Relaxed surfaces of Hg3CaBr2As6O18 (P1)

Miller indices refer to the conventional cell with roughly a = 4.8 Å, b = 4.9 Å, c = 21.5 Å, alpha = 92.5°, beta = 90.1°, gamma = 119.8°. A slab's termination, or an adsorbate's site, needn't be the most stable one. Unless it was free, the lattice is the bulk crystal's, which may come from another functional.

A (001) slab (6 As, 2 Br, 1 Ca, 3 Hg and 18 O atoms), relaxed in r2SCAN with the first 20 atoms held:
30
Lattice="4.8439 0 0 -2.4214 4.2213 0 0 0 33.9643" pbc="T T F"
As 1.824 0.253 11.919
As -0.598 1.612 11.919
O -0.016 3.043 12.912
O 0.315 0.411 12.965
O 2.737 1.454 12.964
Ca 1.805 3.043 14.458
O 3.322 0.417 15.971
O 0.9 1.448 15.971
O -1.202 3.043 15.965
As 1.814 0.225 16.997
As -0.608 1.641 16.997
O 0.308 0.42 18.022
O 2.73 1.445 18.022
O -0.02 3.043 18.021
Hg 1.853 3.044 19.524
O 3.385 0.416 21.009
O 0.963 1.453 21.009
O -1.12 3.045 21.062
As 1.877 0.252 22.051
As -0.545 1.617 22.051
Br 0.669 3.038 7.494
Hg 2.222 3.042 9.325
O 3.318 0.434 10.896
O 0.896 1.431 10.896
O -1.197 3.043 10.881
O 0.383 0.437 23.072
O 2.805 1.432 23.072
O 0.055 3.045 23.093
Hg 1.485 3.047 24.643
Br 3.045 3.05 26.469
